Relaxed surfaces of OsTa2W5Nb (C2/m)

Miller indices refer to the conventional cell with roughly a = 29.1 Å, b = 3.2 Å, c = 6.4 Å, beta = 96.3°. A slab's termination, or an adsorbate's site, needn't be the most stable one. Unless it was free, the lattice is the bulk crystal's, which may come from another functional.

A (11-2) slab (10 Nb, 10 Os, 20 Ta and 50 W atoms), relaxed in r2SCAN:
90
Lattice="9.0285 0 0 -2.2589 14.4076 0 0 0 23.9538" pbc="T T F"
Nb 6.811 6.421 7.373
Nb 4.496 8.011 7.363
Ta 0.009 1.571 7.47
Ta 4.522 1.571 7.46
W 6.777 3.276 7.547
W 4.504 4.735 7.546
W 2.225 6.375 7.514
W 0.031 7.995 7.533
W 4.528 11.131 7.549
Ta 2.263 12.834 7.468
Ta 6.782 12.829 7.465
W 2.264 3.272 7.551
W 0.016 4.772 7.565
W 6.798 9.645 7.562
W 2.249 9.652 7.558
W 0.005 11.123 7.557
Os 2.267 -0.001 7.68
Os 4.52 14.403 7.68
Ta 2.268 1.592 9.717
Ta 6.778 1.601 9.709
W 0.007 3.222 9.718
W 4.52 3.216 9.712
W 2.255 4.775 9.709
W 6.787 4.787 9.712
W -0.022 6.401 9.693
Nb 4.547 6.407 9.691
Nb 2.271 8.002 9.698
W 6.781 8.004 9.697
W -0.003 9.619 9.717
W 4.539 9.63 9.716
W 2.269 11.189 9.719
W 6.781 11.182 9.72
Ta 0.008 12.806 9.717
Ta 4.524 12.81 9.711
Os 0.011 0 9.762
Os 2.264 14.404 9.76
Os 2.268 -0.001 11.977
Os 6.782 -0.001 11.977
Ta 0.008 1.601 11.977
Ta 4.527 1.607 11.976
W 2.267 3.228 11.975
W 6.779 3.238 11.975
W -0.005 4.773 11.967
W 4.535 4.788 11.982
Nb 2.28 6.413 11.981
W 6.763 6.412 11.968
Nb -0.003 7.993 11.973
W 4.543 7.994 11.986
W 2.282 9.633 11.987
W 6.771 9.618 11.972
W 0.011 11.178 11.979
W 4.527 11.168 11.979
Ta 2.269 12.805 11.977
Ta 6.779 12.799 11.978
Os 0.013 0.002 14.194
Ta 2.269 1.6 14.236
Ta 6.782 1.596 14.243
W 0.009 3.217 14.235
W 4.525 3.224 14.234
W 2.28 4.787 14.237
W 6.767 4.775 14.238
W 0.022 9.631 14.245
W 4.519 9.619 14.242
W 2.27 11.184 14.235
W 6.786 11.19 14.242
Ta 0.01 12.814 14.237
Ta 4.528 12.805 14.245
Os 2.266 14.406 14.192
Nb 0.006 6.404 14.256
W 4.525 6.402 14.256
W 2.3 8.005 14.261
Nb 6.759 7.999 14.263
Os 2.269 0 16.273
Os 6.785 0.003 16.274
W 2.272 3.283 16.396
W 6.778 3.275 16.405
W 0.028 4.754 16.395
W 4.508 4.761 16.391
W 2.246 6.41 16.42
W 0.052 8.031 16.44
W 2.261 9.634 16.389
W 6.802 9.671 16.408
W 0.014 11.134 16.403
W 4.528 11.13 16.407
Ta 0.014 1.572 16.485
Ta 4.524 1.577 16.489
Ta 2.268 12.835 16.484
Ta 6.784 12.835 16.494
Nb 6.81 6.395 16.591
Nb 4.495 7.985 16.581

A (100) slab (4 Nb, 4 Os, 8 Ta and 20 W atoms), relaxed in r2SCAN:
36
Lattice="6.379 0 0 0 6.3893 0 0 0 29.3076" pbc="T T F"
Os 0 6.388 7.741
Os 3.19 3.19 7.75
Ta 1.593 1.594 9.019
Ta 4.786 1.594 9.022
Ta 1.594 4.79 9.016
Ta 4.785 4.79 9.015
W 3.19 6.383 10.633
W 0 3.192 10.651
W 3.19 3.19 10.733
W 0 6.385 10.724
W 1.595 1.607 12.233
W 4.784 1.609 12.24
W 1.596 4.772 12.226
W 4.784 4.775 12.222
Nb 3.188 0.007 13.843
W 0.002 3.178 13.843
Nb 0.002 0.011 13.864
W 3.187 3.174 13.867
W 1.597 1.616 15.441
Nb 4.782 4.778 15.443
W 4.782 1.612 15.464
Nb 1.596 4.782 15.464
W 0 0.015 17.086
W 3.188 0.017 17.081
W 0 3.18 17.067
W 3.189 3.182 17.074
W 1.594 1.599 18.575
W 4.785 4.794 18.583
W 4.784 1.597 18.657
W 1.595 4.796 18.674
Ta 3.19 0 20.292
Ta 3.191 3.196 20.288
Ta 6.377 3.195 20.285
Ta 6.378 6.388 20.292
Os 1.594 1.599 21.557
Os 4.784 4.791 21.566

A (401) slab (6 Nb, 6 Os, 12 Ta and 30 W atoms), relaxed in r2SCAN with the first 18 atoms held:
54
Lattice="3.1895 0 0 1.5947 20.3548 0 0 0 26.2588" pbc="T T F"
Ta 3.189 2.225 12.001
W 1.595 4.497 11.993
W 3.189 6.73 12.038
W 1.595 9.014 12.019
W 3.189 11.252 11.992
W 1.595 13.535 11.972
W 3.189 15.769 12.017
Ta 1.595 18.041 12.01
Os 3.189 20.31 12.005
W 1.595 6.758 14.247
Os 1.595 2.212 14.267
Ta 3.189 4.475 14.264
W 3.189 8.975 14.273
Nb 1.595 11.253 14.258
Nb 3.189 13.526 14.276
W 1.595 15.803 14.261
W 3.189 18.021 14.286
Ta 1.595 20.304 14.269
W 1.594 0.02 7.536
W 1.595 4.506 7.531
W 3.189 6.728 7.523
W 1.595 9.017 7.525
Ta 1.595 13.573 7.469
Ta 1.595 18.041 7.486
W 3.189 2.257 7.588
W 3.19 11.229 7.55
Os 3.189 15.815 7.682
W 1.595 2.264 9.718
W 3.189 4.473 9.742
Nb 1.595 6.729 9.732
Nb 3.189 9.012 9.738
W 1.595 11.295 9.719
Ta 1.595 15.797 9.73
Os 3.189 18.1 9.747
Ta 1.595 20.318 9.711
W 3.189 13.484 9.756
Ta 3.19 2.211 16.548
Os 1.595 4.43 16.519
Ta 3.19 6.727 16.535
W 1.595 9.023 16.521
W 1.595 13.541 16.55
W 1.595 18.031 16.522
W 3.189 20.261 16.536
W 3.189 11.222 16.563
W 3.189 15.786 16.55
Os 1.595 6.7 18.59
W 1.595 2.16 18.727
W 1.595 11.284 18.694
W 3.189 13.463 18.672
W 1.594 20.324 18.66
Ta 3.19 4.485 18.783
Ta 3.189 8.93 18.806
Nb 1.594 15.742 18.815
Nb 3.188 18.078 18.837

A (40-1) slab (6 Nb, 6 Os, 12 Ta and 30 W atoms), relaxed in r2SCAN with the first 23 atoms held:
54
Lattice="3.1895 0 0 1.5947 18.2357 0 0 0 29.7628" pbc="T T F"
W 3.189 13.471 11.683
W 1.595 11.231 11.929
Nb 3.189 8.983 12.217
W 1.595 6.698 12.498
W 3.189 4.51 12.804
Ta 1.595 2.249 13.072
Os 0 0 13.345
Ta 3.189 15.986 13.618
W 1.595 13.726 13.886
W 3.189 11.538 14.192
Nb 1.595 9.252 14.473
W 3.189 7.005 14.761
W 1.595 4.764 15.007
W 3.189 2.544 15.325
Ta 1.595 0.288 15.589
Os 1.595 16.277 15.869
Ta 3.189 14.031 16.149
W 1.595 11.775 16.413
W 3.189 9.555 16.731
W 1.595 7.314 16.977
Nb 3.189 5.067 17.265
W 1.595 2.781 17.546
W 3.189 0.593 17.852
W 1.595 10.448 7.665
W 3.189 8.428 7.844
Ta 1.595 6.093 8.016
Os 3.189 3.896 8.501
Ta 1.595 1.681 8.579
W 1.595 17.638 8.919
W 3.189 15.479 9.249
Nb 1.595 13.204 9.318
W 3.189 10.933 9.698
W 1.595 8.638 10
W 3.189 6.459 10.281
Ta 1.595 4.19 10.537
Os 3.189 1.92 10.841
Ta 3.189 17.949 11.083
W 1.595 15.668 11.368
Ta 3.189 16.568 18.16
Os 1.595 14.36 18.392
Ta 3.189 12.079 18.676
W 1.595 9.791 18.937
W 3.189 7.634 19.253
Nb 1.595 5.341 19.518
W 3.189 3.073 19.792
W 1.595 0.839 20.075
W 1.595 16.841 20.369
Os 1.595 12.338 20.718
Ta 3.189 14.568 20.656
Ta 3.189 10.165 21.208
W 1.595 7.829 21.402
W 3.189 5.614 21.682
W 1.595 3.386 21.938
Nb 3.189 1.239 22.235

A (201) slab (4 Nb, 4 Os, 8 Ta and 20 W atoms), relaxed in r2SCAN with the first 15 atoms held:
36
Lattice="3.1895 0 0 1.5947 16.4743 0 0 0 26.9899" pbc="T T F"
W 3.189 10.256 11.185
Os 3.189 3.098 11.479
W 1.595 12.415 11.773
Ta 1.595 5.275 12.098
W 3.189 14.616 12.381
W 3.189 7.475 12.708
W 3.189 0.277 13.038
W 1.595 9.6 13.341
Ta 1.595 2.464 13.654
Nb 3.189 11.795 13.952
Os 3.189 4.648 14.273
Nb 1.595 13.975 14.593
Ta 1.595 6.831 14.891
W 3.189 16.169 15.204
W 3.189 9.018 15.508
W 1.595 13.767 7.697
Ta 3.189 15.905 8.084
Os 3.189 1.516 8.904
Nb 1.595 10.701 9.128
Ta 1.595 3.708 9.297
W 3.189 13.061 9.607
W 3.189 5.917 9.975
W 1.595 15.177 10.28
W 1.595 8.036 10.572
Ta 1.595 0.93 10.867
W 3.189 1.848 15.867
W 1.595 11.125 16.149
Ta 1.595 4.063 16.533
W 3.189 13.351 16.76
Os 3.189 6.249 16.883
W 1.595 15.535 17.401
Ta 1.595 8.304 17.684
W 1.595 1.168 17.809
W 3.189 10.612 18.218
W 1.595 12.721 18.81
Nb 3.189 14.781 19.468
